Relaxed crystal structures

SrPd3 (Pm-3m), relaxed in r2SCAN:
{"group": "Pm-3m", "cell": {"a": 4.206}, "sites": [["Sr", "1a", 0, 0, 0], ["Pd", "3c", 0, 0.5, 0.5]]}

BaPd3 (R-3m), relaxed in r2SCAN:
{"group": "R-3m", "cell": {"a": 5.589, "c": 27.192}, "sites": [["Ba", "3a", 0, 0, 0], ["Ba", "6c", 0, 0, 0.1392], ["Pd", "3b", 0, 0, 0.5], ["Pd", "6c", 0, 0, 0.3323], ["Pd", "18h", 0.5002, 0.4998, 0.082]]}

RaPd3 (R-3m), relaxed in r2SCAN:
{"group": "R-3m", "cell": {"a": 5.673, "c": 27.388}, "sites": [["Ra", "3a", 0, 0, 0], ["Ra", "6c", 0, 0, 0.1387], ["Pd", "3b", 0, 0, 0.5], ["Pd", "6c", 0, 0, 0.3324], ["Pd", "18h", 0.5, 0.5, 0.0811]]}

RaPd3 (Pnma), relaxed in r2SCAN:
{"group": "Pnma", "cell": {"a": 8.124, "b": 4.521, "c": 10.812}, "sites": [["Ra", "4c", 0.3817, 0.25, 0.2552], ["Pd", "4c", 0.2471, 0.25, -0.0178], ["Pd", "4c", 0.9172, 0.25, 0.9609], ["Pd", "4c", 0.5848, 0.25, 0.9903]]}

CaPd3 (Pnma), no spin, relaxed in r2SCAN:
{"group": "Pnma", "cell": {"a": 6.4, "b": 4.257, "c": 10.647}, "sites": [["Ca", "4c", 0.258, 0.25, 0.3289], ["Pd", "4c", 0.1649, 0.25, 0.0313], ["Pd", "4c", 0.9316, 0.25, 0.816], ["Pd", "4c", 0.5552, 0.25, 0.9237]]}

RaPd3 (P-62m), relaxed in r2SCAN:
{"group": "P-62m", "cell": {"a": 4.67, "c": 5.464}, "sites": [["Ra", "1b", 0, 0, 0.5], ["Pd", "3f", 0.343, 0, 0]]}
